Relaxed point defects in CdZnGe2O6 (C2/c)

Each is one defect in a periodic cell, named by the atoms that it adds and removes. Nearby atoms may have rearranged, and its site needn't be the most stable one. Unless it was free, the lattice is the bulk crystal's, which may come from another functional.

One O vacancy (Cd8Ge16O47Zn8, charge +2), loosely relaxed in r2SCAN:
79
Lattice="-8.6511 0 -5.3104 1.345 -9.1872 -5.1666 -1.345 -9.1872 5.1666" pbc="T T T"
O -4.309 -9.483 -7.957
O -7.034 -9.932 -7.221
O -6.885 -6.867 -7.099
Ge -5.395 -10.028 -6.602
Zn -8.317 -8.286 -6.569
Cd -8.293 -11.797 -6.549
Cd -3.328 -7.294 -6.526
Ge -6.286 -5.396 -6.397
O -4.583 -5.467 -5.98
O -4.774 -11.513 -5.949
O -4.976 -8.671 -5.494
O -7.282 -14.278 -4.957
O -7.326 -4.824 -5.023
O -2.317 -9.649 -4.856
O -7.859 -17.676 -4.644
O -2.63 -12.905 -4.593
O -7.716 -8.39 -4.602
O -7.473 -11.422 -4.518
O -2.587 -6.838 -4.47
O -7.252 -2.01 -4.46
Ge -0.948 -12.905 -4.11
Ge -6.044 -8.244 -4.113
Cd -8.962 -15.715 -4.011
Zn -3.801 -14.442 -4.014
Cd -8.968 -6.522 -4.013
Cd -3.967 -11.11 -3.913
Zn -3.964 -5.432 -3.949
Ge -6.91 -12.913 -3.826
Zn 0.693 -9.907 -3.842
Ge -6.852 -3.643 -3.761
Ge -2.018 -8.276 -3.703
O -5.222 -13.08 -3.357
O -5.484 -6.766 -3.392
O -0.328 -11.498 -3.317
O -5.176 -3.761 -3.343
O -0.34 -8.32 -3.204
O -0.667 -14.292 -2.985
O -5.603 -9.594 -2.975
O -0.614 -5.055 -2.946
O -7.986 -13.274 -2.425
O -7.943 -4.085 -2.407
O -3.035 -8.693 -2.282
O -8.382 -10.037 -2.062
O -3.382 -14.651 -2.034
O -8.214 -6.913 -1.966
O -3.358 -5.342 -1.966
O -3.21 -11.501 -1.867
O -3.254 -2.274 -1.941
Ge -6.665 -10.213 -1.693
Ge -1.683 -14.682 -1.539
Ge -1.665 -5.43 -1.53
Zn -4.613 -13.006 -1.399
Cd -4.65 -7.204 -1.377
Zn -4.618 -3.687 -1.38
Cd 0.297 -2.64 -1.346
Ge -7.603 -5.464 -1.231
Ge -2.624 -10.037 -1.132
Ge -2.67 -0.851 -1.15
O -6.088 -11.669 -0.934
O -1.093 -16.11 -0.754
O -0.937 -9.932 -0.68
O -1.101 -6.865 -0.734
O -5.928 -5.371 -0.72
O -0.979 -0.837 -0.685
O -1.298 -13.323 -0.408
O -1.281 -4.059 -0.389
O -6.486 -9.091 -0.271
O -3.691 -9.619 0.265
O -4.011 -13.065 0.549
O -4.075 -6.898 0.716
Ge -7.831 -9.483 0.822
Ge -2.329 -12.937 1.02
Cd -5.165 -11.176 1.11
Zn -0.359 -10.02 1.284
Ge -3.349 -8.296 1.453
O -1.788 -11.451 1.732
O -1.66 -8.383 1.908
O -4.372 -8.656 2.899
Zn -1.04 -8.311 3.842

One Ge vacancy (Cd8Ge15O48Zn8, charge -4), relaxed in r2SCAN:
79
Lattice="-8.6511 0 -5.3104 1.345 -9.1872 -5.1666 -1.345 -9.1872 5.1666" pbc="T T T"
Zn -7.316 -9.781 -9.234
O -4.068 -9.54 -7.917
O -6.985 -9.919 -7.255
O -6.907 -6.93 -7.066
Ge -5.276 -10.062 -6.799
Cd -3.486 -7.432 -6.84
Cd -8.127 -11.925 -6.73
Cd -8.232 -2.658 -6.547
Ge -6.274 -5.456 -6.415
O -4.91 -11.608 -6.028
O -4.588 -5.384 -5.954
O -4.97 -8.821 -5.488
O -7.331 -4.96 -5.063
O -7.359 -14.457 -4.946
O -2.294 -9.716 -4.904
O -7.61 -17.321 -4.749
O -2.756 -12.979 -4.613
O -7.631 -11.599 -4.617
O -7.713 -8.396 -4.597
O -2.623 -6.945 -4.644
O -7.39 -2.173 -4.523
Ge -1.077 -12.852 -4.092
Ge -6.027 -8.325 -4.137
Cd -4.07 -11.121 -4.004
Zn -8.922 -10.084 -4.02
Zn -3.962 -5.473 -4.001
Zn -3.995 -14.627 -3.929
Ge -6.969 -13.067 -3.92
Ge -1.959 -8.316 -3.812
Ge -7.026 -3.719 -3.753
Cd -8.815 -6.348 -3.712
O -5.557 -15.828 -3.563
O -5.394 -6.851 -3.483
O -0.462 -11.404 -3.375
O -5.319 -12.902 -3.327
O -5.316 -3.863 -3.294
O -0.297 -8.339 -3.244
O -5.666 -9.655 -2.974
O -0.787 -14.221 -2.945
O -0.699 -5.083 -2.904
O -8.232 -4.241 -2.633
O -7.981 -13.312 -2.41
O -2.951 -8.699 -2.337
O -8.326 -10.066 -2.058
O -3.468 -14.531 -1.968
O -3.354 -5.442 -1.996
O -3.222 -11.493 -1.938
O -3.187 -2.376 -1.868
O -8.091 -7.139 -1.822
Ge -1.786 -14.632 -1.503
Ge -6.678 -9.898 -1.464
Zn -9.653 -8.338 -1.451
Zn -4.724 -12.882 -1.364
Cd -4.64 -7.25 -1.361
Ge -1.691 -5.465 -1.429
Zn -4.988 -4.002 -1.316
Ge -2.585 -10.064 -1.183
Zn 0.312 -8.308 -1.239
Ge -2.573 -0.928 -1.15
O -1.189 -16.1 -0.818
O -6.015 -11.367 -0.768
O -0.902 -9.989 -0.7
O -1.028 -6.836 -0.596
O -6.041 -5.652 -0.632
O -0.895 -0.802 -0.628
O -6.287 -8.506 -0.44
O -1.393 -13.309 -0.322
O -1.357 -4.065 -0.338
Ge -7.498 -6.887 -0.109
O -3.602 -9.658 0.248
O -4.093 -12.978 0.626
O -3.807 -6.867 0.744
Ge -2.41 -12.904 1.11
Cd -0.351 -15.721 1.286
Cd -5.521 -11.043 1.346
Ge -3.21 -8.334 1.429
O -1.772 -11.475 1.863
O -1.527 -8.435 1.897
O -4.209 -8.744 2.871

One Ge vacancy (Cd8Ge15O48Zn8, charge -3, atomic moments summing to 0.9 μB), relaxed in r2SCAN:
79
Lattice="-8.6511 0 -5.3104 1.345 -9.1872 -5.1666 -1.345 -9.1872 5.1666" pbc="T T T"
Zn -7.361 -9.83 -9.219
O -4.067 -9.524 -7.927
O -6.975 -9.922 -7.26
O -6.892 -6.93 -7.087
Ge -5.264 -10.059 -6.801
Cd -3.464 -7.435 -6.788
Cd -8.136 -11.929 -6.733
Cd -8.234 -2.657 -6.562
Ge -6.278 -5.456 -6.408
O -4.882 -11.599 -6.022
O -4.588 -5.401 -5.956
O -4.967 -8.81 -5.496
O -7.335 -4.971 -5.055
O -7.34 -14.493 -4.889
O -2.286 -9.711 -4.908
O -7.576 -17.305 -4.777
O -2.773 -13.027 -4.604
O -7.622 -11.609 -4.621
O -7.713 -8.379 -4.594
O -2.611 -6.939 -4.616
O -7.42 -2.182 -4.53
Ge -1.085 -12.873 -4.089
Ge -6.023 -8.324 -4.143
Cd -4.068 -11.123 -3.989
Zn -8.914 -10.086 -4.031
Zn -3.973 -5.471 -4
Zn -3.967 -14.616 -3.926
Ge -6.967 -13.066 -3.904
Ge -1.944 -8.322 -3.804
Cd -8.838 -6.345 -3.763
Ge -7.038 -3.721 -3.751
O -5.477 -15.875 -3.584
O -5.41 -6.851 -3.463
O -0.487 -11.413 -3.381
O -5.309 -12.932 -3.322
O -0.273 -8.357 -3.252
O -5.327 -3.858 -3.29
O -5.669 -9.666 -2.99
O -0.79 -14.24 -2.941
O -0.712 -5.069 -2.904
O -8.234 -4.257 -2.624
O -7.977 -13.302 -2.395
O -2.938 -8.712 -2.337
O -8.337 -10.035 -2.062
O -3.468 -14.565 -1.978
O -3.377 -5.424 -1.988
O -3.227 -11.502 -1.928
O -3.162 -2.367 -1.861
O -8.173 -7.092 -1.798
Ge -1.784 -14.649 -1.497
Ge -6.68 -9.9 -1.48
Zn -4.732 -12.881 -1.353
Cd -4.607 -7.268 -1.37
Ge -1.706 -5.459 -1.437
Zn -4.943 -3.951 -1.332
Ge -2.577 -10.073 -1.179
Zn 0.322 -8.309 -1.24
Ge -2.566 -0.907 -1.153
O -1.185 -16.113 -0.8
O -6.024 -11.358 -0.764
O -0.893 -9.996 -0.699
O -1.04 -6.842 -0.625
O -6.072 -5.664 -0.609
O -0.878 -0.753 -0.637
O -6.306 -8.471 -0.496
O -1.396 -13.324 -0.319
O -1.364 -4.07 -0.333
Ge -7.494 -6.886 -0.11
O -3.598 -9.643 0.245
O -4.102 -12.972 0.625
O -3.81 -6.855 0.726
Ge -2.417 -12.895 1.105
Cd -0.386 -15.701 1.296
Cd -5.511 -11.039 1.348
Ge -3.211 -8.319 1.423
O -1.767 -11.466 1.853
O -1.527 -8.403 1.906
O -4.205 -8.727 2.867
Zn -1.029 -8.352 3.854

One interstitial O atom (Cd8Ge16O49Zn8, charge -2), loosely relaxed in r2SCAN:
81
Lattice="-8.6511 0 -5.3104 1.345 -9.1872 -5.1666 -1.345 -9.1872 5.1666" pbc="T T T"
O -4.252 -9.551 -8.099
O -7.073 -9.971 -7.172
O -6.921 -6.991 -7.163
Ge -5.377 -10.007 -6.753
Cd -8.254 -11.883 -6.602
Zn -8.295 -8.364 -6.562
Cd -8.269 -2.62 -6.56
Cd -3.399 -7.23 -6.52
Ge -6.39 -5.58 -6.226
O -4.77 -11.488 -6.058
O -4.629 -5.361 -5.935
O -5.029 -8.668 -5.606
O -7.409 -4.274 -5.429
O -7.296 -14.3 -5.139
O -2.358 -9.677 -4.871
O -7.7 -17.548 -4.648
O -7.744 -8.685 -4.627
O -6.769 -6.379 -4.585
O -2.751 -12.971 -4.549
O -7.538 -11.586 -4.542
O -2.378 -6.839 -4.539
O -7.415 -1.953 -4.274
Ge -6.021 -17.493 -4.177
Ge -6.096 -8.08 -4.212
Ge -1.069 -12.926 -4.062
Cd -8.972 -15.69 -3.99
Zn -3.991 -14.612 -3.957
Zn -8.937 -10.147 -4.017
Cd -8.948 -6.643 -4.049
Zn -4 -5.493 -3.961
Ge -6.943 -13.068 -3.852
Cd -4.126 -11.078 -3.949
Ge -6.954 -3.572 -3.856
Zn 0.968 -9.988 -3.834
Ge -1.972 -8.316 -3.718
O -5.411 -16.022 -3.478
O -5.252 -13.035 -3.379
O -4.804 -7.209 -3.354
O -5.289 -3.838 -3.361
O -0.431 -11.492 -3.319
O -0.284 -8.433 -3.243
O -5.732 -9.609 -3.066
O -0.678 -14.282 -2.925
O -0.682 -5.065 -2.915
O -7.994 -13.629 -2.576
O -8.011 -4.211 -2.528
O -2.936 -8.774 -2.272
O -3.382 -14.596 -1.977
O -8.403 -9.999 -2.011
O -8.094 -7.035 -2.004
O -3.383 -5.32 -1.973
O -3.307 -11.542 -1.897
O -3.268 -2.294 -1.915
Ge -6.685 -10.044 -1.638
Ge -1.705 -14.683 -1.489
Ge -1.711 -5.436 -1.49
Zn -4.733 -12.983 -1.378
Zn -9.63 -8.36 -1.434
Zn -4.67 -3.734 -1.382
Cd -4.6 -7.278 -1.276
Ge -7.572 -5.514 -1.346
Ge -2.636 -10.132 -1.138
Ge -2.658 -0.874 -1.123
O -6.126 -11.515 -0.887
O -1.018 -16.101 -0.767
O -1.13 -6.909 -0.772
O -5.912 -5.377 -0.806
O -0.966 -10.09 -0.659
O -0.971 -0.818 -0.65
O -6.308 -8.761 -0.399
O -1.348 -13.332 -0.332
O -1.407 -4.088 -0.336
O -3.678 -9.68 0.29
O -4.066 -12.992 0.604
O -3.887 -6.878 0.746
Ge -2.384 -12.92 1.09
Cd -5.392 -11.144 1.186
Ge -3.3 -8.349 1.468
O -1.776 -11.476 1.844
O -1.622 -8.433 1.932
O -4.331 -8.693 2.902

One interstitial O atom (Cd8Ge16O49Zn8, charge -1, atomic moments summing to 0.9 μB), loosely relaxed in r2SCAN:
81
Lattice="-8.6511 0 -5.3104 1.345 -9.1872 -5.1666 -1.345 -9.1872 5.1666" pbc="T T T"
O -4.255 -9.57 -8.128
O -7.068 -9.966 -7.19
O -6.928 -6.974 -7.103
Ge -5.37 -10.04 -6.787
Cd -8.274 -11.866 -6.601
Cd -3.373 -7.234 -6.544
Cd -8.246 -2.65 -6.533
Ge -6.335 -5.547 -6.252
O -4.78 -11.521 -6.084
O -4.594 -5.352 -5.93
O -5.006 -8.722 -5.603
O -7.44 -4.389 -5.37
O -7.301 -14.287 -5.112
O -2.346 -9.687 -4.872
O -7.705 -17.546 -4.638
O -2.741 -12.987 -4.558
O -7.79 -8.679 -4.637
O -7.544 -11.558 -4.542
O -2.459 -6.861 -4.526
O -6.644 -6.45 -4.535
O -7.429 -1.991 -4.325
Ge -6.02 -17.49 -4.186
Ge -6.116 -8.229 -4.248
Ge -1.06 -12.925 -4.068
Cd -8.952 -15.688 -3.972
Cd -4.091 -11.112 -3.988
Zn -8.984 -10.154 -4.008
Cd -8.956 -6.635 -4.017
Zn -3.927 -5.43 -3.976
Zn -3.987 -14.611 -3.947
Ge -6.939 -13.035 -3.85
Zn 0.965 -9.997 -3.845
Ge -6.951 -3.586 -3.84
Ge -1.965 -8.323 -3.733
O -5.417 -16.024 -3.471
O -5.248 -13.026 -3.379
O -4.974 -7.109 -3.377
O -5.281 -3.852 -3.367
O -0.431 -11.488 -3.323
O -0.285 -8.42 -3.246
O -5.708 -9.614 -3.054
O -0.665 -14.278 -2.927
O -0.681 -5.081 -2.928
O -7.98 -13.585 -2.55
O -8.01 -4.21 -2.515
O -2.983 -8.71 -2.291
O -3.372 -14.579 -1.97
O -8.401 -10.003 -2.014
O -8.119 -7.018 -1.997
O -3.376 -5.37 -1.982
O -3.311 -11.501 -1.921
O -3.274 -2.308 -1.916
Ge -6.693 -10.048 -1.627
Ge -1.692 -14.671 -1.489
Ge -1.698 -5.437 -1.49
Zn -4.699 -12.958 -1.388
Zn -9.649 -8.363 -1.421
Zn -4.663 -3.754 -1.385
Zn 0.317 -8.373 -1.267
Cd -4.609 -7.261 -1.259
Ge -7.584 -5.507 -1.322
Ge -2.662 -10.087 -1.156
Ge -2.649 -0.892 -1.131
O -6.121 -11.515 -0.884
O -5.915 -5.387 -0.801
O -1.035 -16.094 -0.746
O -0.991 -10.05 -0.677
O -1.095 -6.886 -0.738
O -0.964 -0.824 -0.653
O -6.312 -8.74 -0.419
O -1.412 -4.07 -0.357
O -1.335 -13.312 -0.337
O -3.691 -9.656 0.281
O -4.045 -12.975 0.597
O -3.883 -6.867 0.76
Ge -2.364 -12.915 1.091
Cd -5.379 -11.139 1.186
Ge -3.303 -8.341 1.477
O -1.772 -11.481 1.87
O -1.626 -8.435 1.942
O -4.338 -8.706 2.904

One interstitial Cd atom (Cd9Ge16O48Zn8, charge +2), loosely relaxed in r2SCAN:
81
Lattice="-8.6511 0 -5.3104 1.345 -9.1872 -5.1666 -1.345 -9.1872 5.1666" pbc="T T T"
O -4.307 -9.674 -8.208
O -7.033 -10.035 -7.23
O -6.84 -7.079 -7.068
Ge -5.342 -10.046 -6.771
Cd -8.319 -11.851 -6.578
Cd -3.347 -7.136 -6.449
Ge -6.242 -5.62 -6.371
Ge -1.454 -9.772 -6.238
O -4.737 -11.479 -6
O -4.596 -5.276 -5.882
O -4.974 -8.666 -5.654
O -7.328 -14.333 -5.038
O -7.322 -5.081 -5.023
O -2.461 -9.531 -4.803
O -7.685 -17.618 -4.633
O -7.701 -8.439 -4.64
O -7.721 -2.373 -4.57
O -2.751 -13.017 -4.542
O -7.537 -11.522 -4.478
O -2.547 -6.778 -4.362
Ge -6.007 -8.243 -4.242
Ge -6.018 -17.452 -4.125
Ge -1.107 -13.017 -3.964
Zn -8.966 -10.016 -4.003
Cd -8.97 -15.77 -3.947
Zn -3.994 -14.653 -3.931
Ge -6.883 -13.022 -3.898
Cd -4.001 -11.143 -3.929
Zn 0.964 -10.024 -3.853
Zn -3.998 -5.358 -3.93
Ge -7.012 -3.782 -3.786
Ge -1.994 -8.245 -3.611
O -5.464 -6.768 -3.499
O -5.482 -15.99 -3.361
O -0.457 -11.522 -3.364
O -5.239 -13.024 -3.32
O -5.314 -3.732 -3.338
O -0.298 -8.436 -3.218
O -5.537 -9.523 -3.044
O -0.671 -14.343 -2.837
O -0.676 -5.087 -2.848
O -7.948 -13.608 -2.535
O -8.042 -4.171 -2.392
O -3.1 -17.725 -2.319
O -3.021 -8.664 -2.195
O -8.27 -9.801 -2.069
O -8.193 -6.981 -2.023
O -3.4 -5.275 -1.98
O -3.381 -14.546 -1.938
O -3.266 -11.477 -1.858
O -3.202 -2.154 -1.786
Ge -6.552 -9.781 -1.616
Ge -1.752 -5.614 -1.49
Ge -1.714 -14.719 -1.431
Zn -4.623 -12.909 -1.361
Cd -8.335 -11.864 -1.392
Cd -4.656 -7.138 -1.415
Zn 0.325 -8.438 -1.276
Ge -7.625 -5.53 -1.271
Zn -4.722 -3.721 -1.334
Cd -1.026 -2.67 -1.322
Ge -2.654 -10.049 -1.082
O -6.153 -11.354 -0.911
O -1.152 -7.069 -0.787
O -5.96 -5.356 -0.763
O -1.146 -16.164 -0.668
O -0.964 -10.035 -0.625
O -1.081 -0.614 -0.62
O -6.243 -8.548 -0.368
O -1.303 -13.353 -0.316
O -1.388 -4.406 -0.166
O -3.688 -9.683 0.358
O -4.031 -12.921 0.644
O -3.869 -6.812 0.662
Ge -2.331 -12.975 1.082
Cd -5.348 -11.114 1.234
Cd -0.369 -6.582 1.257
Ge -3.327 -8.267 1.433
O -1.618 -11.567 1.866
O -1.66 -8.43 1.944
Zn -1.017 -8.284 3.894

One interstitial Zn atom (Cd8Ge16O48Zn9, charge +2), relaxed in r2SCAN:
81
Lattice="-8.6511 0 -5.3104 1.345 -9.1872 -5.1666 -1.345 -9.1872 5.1666" pbc="T T T"
O -7.006 -9.942 -7.238
O -6.867 -6.879 -7.137
Ge -5.304 -10.141 -6.864
Zn -8.268 -8.31 -6.599
Cd -3.295 -7.216 -6.53
Ge -6.263 -5.426 -6.416
Ge -6.324 -14.516 -6.34
O -4.733 -11.572 -6.064
O -4.595 -5.383 -5.903
O -4.862 -8.819 -5.697
O -7.355 -14.218 -4.926
O -7.283 -5.068 -4.915
O -2.34 -9.694 -4.836
O -7.67 -17.536 -4.693
O -2.7 -13.077 -4.589
O -7.546 -11.414 -4.564
O -7.567 -8.355 -4.606
O -7.559 -2.224 -4.576
O -2.544 -6.885 -4.461
Ge -5.981 -17.515 -4.228
Ge -5.839 -8.613 -4.247
Ge -1.036 -12.807 -4.118
Cd -3.924 -11.245 -3.974
Zn -3.924 -5.448 -3.972
Zn -3.989 -14.651 -3.937
Zn 1.011 -9.966 -3.885
Ge -6.971 -12.854 -3.782
Ge -6.949 -3.634 -3.798
Ge -1.955 -8.332 -3.7
Zn -7.259 -6.59 -3.672
O -5.341 -16.104 -3.45
O -5.375 -7.074 -3.47
O -0.46 -11.342 -3.406
O -5.285 -13.02 -3.337
O -0.262 -8.38 -3.254
O -5.279 -3.885 -3.334
O -5.643 -0.55 -3.135
O -5.575 -9.866 -3.021
O -0.62 -5.018 -2.939
O -0.663 -14.032 -2.826
O -8.005 -13.241 -2.35
O -7.981 -3.997 -2.357
O -3.013 -8.715 -2.285
O -8.339 -9.924 -2.077
O -8.318 -6.711 -2.09
O -3.397 -14.535 -1.974
O -3.375 -5.406 -1.993
O -3.164 -11.546 -1.879
O -3.188 -2.392 -1.826
Ge -6.667 -10.098 -1.579
Ge -1.674 -5.422 -1.559
Ge -1.728 -14.575 -1.464
Zn -4.658 -12.917 -1.373
Zn -4.655 -3.799 -1.382
Cd 0.29 -11.769 -1.325
Cd -4.584 -7.244 -1.304
Cd 0.311 -2.593 -1.305
Ge -2.625 -10.069 -1.144
Ge -2.653 -0.915 -1.084
O -1.06 -6.896 -0.852
O -1.07 -16.057 -0.842
O -6.111 -11.542 -0.804
O -5.967 -5.439 -0.769
O -0.944 -9.907 -0.653
O -0.958 -0.753 -0.672
O -6.306 -8.67 -0.522
O -1.306 -13.264 -0.306
O -1.306 -4.154 -0.308
O -3.736 -9.714 0.251
O -4.044 -13.017 0.603
O -3.738 -6.898 0.795
Ge -2.367 -12.866 1.08
Cd -1.228 -6.525 1.24
Cd -0.355 -15.731 1.268
Cd -5.311 -11.212 1.258
Zn -0.342 -10.06 1.297
Ge -3.39 -8.469 1.494
O -1.819 -11.402 1.824
O -1.679 -8.54 1.946
O -4.433 -8.799 2.896
Zn -1.026 -8.366 3.874

One interstitial Ge atom (Cd8Ge17O48Zn8, charge +4), loosely relaxed in r2SCAN:
81
Lattice="-8.6511 0 -5.3104 1.345 -9.1872 -5.1666 -1.345 -9.1872 5.1666" pbc="T T T"
O -7.037 -9.971 -7.275
O -6.867 -7.017 -7.135
Ge -5.347 -10.117 -6.834
Zn -8.289 -8.356 -6.601
Cd -3.33 -7.304 -6.525
Cd -8.159 -11.778 -6.377
Ge -6.331 -5.558 -6.42
O -4.858 -11.624 -6.131
O -4.679 -5.387 -5.851
O -4.93 -8.875 -5.552
O -7.302 -14.233 -4.968
O -7.193 -4.818 -4.971
O -2.294 -9.755 -4.789
O -7.678 -17.535 -4.651
O -7.655 -8.494 -4.628
Ge -6.184 -3.309 -4.608
O -2.885 -12.928 -4.532
O -2.565 -6.869 -4.514
O -7.735 -2.404 -4.53
O -7.474 -11.421 -4.353
Ge -6 -17.497 -4.156
Ge -5.976 -8.392 -4.15
Cd -4.297 -11.103 -4.077
Zn -4.022 -14.7 -4.005
Ge -8.927 -3.731 -4.041
Zn 1.005 -9.774 -3.868
Zn -3.959 -5.507 -3.877
Ge -6.962 -12.962 -3.734
Ge -1.98 -8.307 -3.74
O -5.419 -16.061 -3.375
O -0.176 -11.631 -3.377
O -5.399 -6.923 -3.438
O -5.08 -3.728 -3.366
Ge -1.735 -12.522 -3.325
O -5.29 -12.986 -3.196
O -0.304 -8.348 -3.236
O -5.682 -0.577 -3.116
O -0.811 -14.05 -2.907
O -5.651 -9.713 -2.884
O -0.67 -5.041 -2.913
O -8.053 -13.362 -2.363
O -8.194 -4.087 -2.438
O -3.007 -8.719 -2.317
O -2.814 -11.567 -2.148
O -3.347 -14.611 -2.021
O -8.454 -9.972 -2.015
O -8.313 -6.875 -1.995
O -3.331 -5.349 -1.912
O -3.1 -2.446 -1.753
Ge -1.684 -14.764 -1.474
Ge -6.789 -10.012 -1.534
Cd 0.168 -2.576 -1.533
Zn -4.667 -13.221 -1.365
Cd -4.658 -7.225 -1.365
Ge -1.65 -5.412 -1.428
Zn -4.66 -3.751 -1.366
Ge -7.671 -5.419 -1.291
Ge -2.52 -10.028 -1.207
Ge -2.624 -0.927 -1.064
O -1.14 -16.228 -0.766
O -5.989 -5.353 -0.811
O -0.86 -9.971 -0.71
O -1.012 -6.867 -0.722
O -6.454 -11.553 -0.607
O -0.936 -0.786 -0.614
O -6.317 -8.704 -0.418
O -1.272 -13.4 -0.348
O -1.134 -4.078 -0.277
O -3.669 -9.718 0.136
O -4.034 -12.995 0.466
O -3.923 -6.928 0.708
Ge -2.363 -12.974 1.007
Cd -0.341 -15.701 1.28
Zn -0.338 -10.037 1.295
Cd -0.36 -6.784 1.303
Cd -4.991 -11.102 1.36
Ge -3.349 -8.401 1.409
O -1.865 -11.422 1.612
O -1.675 -8.515 1.906
O -4.396 -8.894 2.805
Zn -1.035 -8.359 3.879

One interstitial Ge atom (Cd8Ge17O48Zn8, charge +2), loosely relaxed in r2SCAN:
81
Lattice="-8.6511 0 -5.3104 1.345 -9.1872 -5.1666 -1.345 -9.1872 5.1666" pbc="T T T"
Zn -7.614 -9.956 -9.189
O -4.275 -9.687 -8.247
O -7.01 -9.914 -7.21
O -6.863 -6.883 -7.083
Ge -5.307 -10.105 -6.843
Cd -8.295 -11.781 -6.651
Zn -8.299 -8.317 -6.64
Cd -8.273 -2.618 -6.556
Cd -3.279 -7.213 -6.537
Ge -6.221 -5.407 -6.429
Ge -6.217 -14.577 -6.274
O -4.762 -11.556 -6.064
O -4.547 -5.376 -5.922
O -4.871 -8.786 -5.65
O -7.227 -4.941 -5.014
O -7.319 -14.206 -4.939
O -2.332 -9.689 -4.814
O -7.665 -17.561 -4.653
O -2.671 -13.052 -4.584
O -7.507 -11.394 -4.574
O -7.626 -8.497 -4.581
O -7.537 -2.203 -4.485
O -2.68 -6.911 -4.41
Ge -5.969 -17.5 -4.219
Ge -5.886 -8.6 -4.232
Ge -1 -12.794 -4.138
Cd -8.956 -15.724 -4.01
Cd -3.922 -11.224 -3.984
Zn -3.929 -5.348 -4.004
Zn -3.951 -14.631 -3.906
Ge -6.939 -12.841 -3.8
Ge -6.921 -3.657 -3.786
Ge -1.974 -8.319 -3.67
Ge -7.75 -6.748 -3.679
O -5.357 -16.065 -3.457
O -5.811 -6.965 -3.498
O -0.404 -11.347 -3.413
O -5.255 -13.002 -3.343
O -0.265 -8.38 -3.301
O -5.245 -3.852 -3.317
O -5.539 -9.794 -2.975
O -0.612 -5.009 -3.026
O -0.655 -14.028 -2.853
O -7.989 -13.261 -2.407
O -7.947 -4.158 -2.374
O -3.062 -8.727 -2.28
O -8.322 -9.934 -2.056
O -3.359 -14.548 -1.959
O -3.411 -5.381 -2.04
O -3.158 -11.549 -1.905
O -8.009 -6.968 -1.786
O -3.186 -2.372 -1.823
Ge -1.692 -5.398 -1.674
Ge -6.653 -10.097 -1.554
Ge -1.681 -14.548 -1.468
Zn -4.634 -12.903 -1.379
Cd -4.623 -7.222 -1.355
Zn -4.637 -3.759 -1.367
Ge -2.63 -10.08 -1.151
O -1.178 -6.955 -1.095
Ge -2.637 -0.916 -1.053
O -1.018 -16.013 -0.811
O -6.118 -11.569 -0.818
O -0.948 -9.912 -0.674
O -5.859 -5.39 -0.716
O -0.935 -0.766 -0.671
O -6.226 -8.733 -0.439
O -1.316 -4.174 -0.367
O -1.276 -13.196 -0.348
O -3.706 -9.791 0.285
O -4.014 -12.962 0.591
O -3.777 -6.972 0.775
Ge -2.331 -12.812 1.046
Cd -1.497 -6.52 0.993
Cd -5.34 -11.188 1.258
Zn -0.352 -10.093 1.301
Ge -3.396 -8.531 1.514
O -1.776 -11.4 1.875
O -1.685 -8.537 1.961
O -4.424 -8.79 2.936
Zn -1.03 -8.359 3.895

One interstitial Ge atom (Cd8Ge17O48Zn8, charge +3, atomic moments summing to 0.8 μB), loosely relaxed in r2SCAN:
81
Lattice="-8.6511 0 -5.3104 1.345 -9.1872 -5.1666 -1.345 -9.1872 5.1666" pbc="T T T"
Zn -7.618 -9.968 -9.202
O -4.289 -9.707 -8.275
O -7.009 -9.929 -7.226
O -6.87 -6.908 -7.104
Ge -5.305 -10.121 -6.857
Cd -8.309 -2.597 -6.599
Cd -3.267 -7.207 -6.542
Ge -6.219 -5.454 -6.431
Ge -6.228 -14.505 -6.274
O -4.761 -11.57 -6.072
O -4.563 -5.38 -5.901
O -4.88 -8.794 -5.67
O -7.33 -14.194 -4.928
O -7.215 -5.113 -4.885
O -2.35 -9.707 -4.817
O -7.664 -17.548 -4.683
O -2.662 -13.067 -4.578
O -7.614 -8.382 -4.589
O -7.525 -11.386 -4.541
O -7.542 -2.252 -4.547
O -2.677 -6.92 -4.425
Ge -5.974 -17.496 -4.217
Ge -5.86 -8.627 -4.235
Ge -0.992 -12.794 -4.128
Cd -8.978 -15.728 -4.03
Cd -3.92 -11.251 -3.982
Zn -3.888 -5.356 -3.99
Zn -3.957 -14.632 -3.904
Ge -6.962 -12.837 -3.763
Ge -6.912 -3.648 -3.77
Ge -1.985 -8.333 -3.688
Ge -7.582 -6.696 -3.728
O -5.739 -6.996 -3.478
O -5.361 -16.067 -3.448
O -0.408 -11.344 -3.401
O -5.274 -13.007 -3.329
O -0.276 -8.379 -3.315
O -5.241 -3.873 -3.32
O -5.55 -9.819 -2.985
O -0.613 -5.013 -3.017
O -0.631 -14.041 -2.852
O -7.961 -4.096 -2.371
O -8.004 -13.27 -2.349
O -3.045 -8.707 -2.269
O -8.331 -9.907 -2.076
O -3.363 -14.534 -1.961
O -3.387 -5.397 -2.018
O -3.154 -11.542 -1.897
O -8.08 -6.832 -1.943
O -3.181 -2.392 -1.824
Ge -6.667 -10.088 -1.552
Ge -1.67 -5.391 -1.644
Ge -1.685 -14.553 -1.474
Zn -4.638 -12.894 -1.377
Zn 0.336 -8.34 -1.371
Zn -4.623 -3.77 -1.361
Cd 0.33 -11.767 -1.32
Cd -4.595 -7.226 -1.321
Ge -2.631 -10.071 -1.147
Ge -2.65 -0.929 -1.053
O -1.097 -6.915 -1.008
O -1.023 -16.025 -0.831
O -6.122 -11.551 -0.81
O -0.947 -9.893 -0.662
O -5.877 -5.401 -0.722
O -0.948 -0.768 -0.67
O -6.267 -8.683 -0.481
O -1.275 -13.21 -0.346
O -1.288 -4.169 -0.343
O -3.722 -9.767 0.275
O -4.022 -12.973 0.584
O -3.765 -6.957 0.799
Ge -2.34 -12.829 1.04
Cd -1.49 -6.532 1.047
Cd -5.327 -11.195 1.26
Zn -0.379 -10.089 1.302
Ge -3.404 -8.528 1.52
O -1.81 -11.396 1.849
O -1.681 -8.53 1.955
O -4.433 -8.805 2.934
Zn -1.05 -8.371 3.889
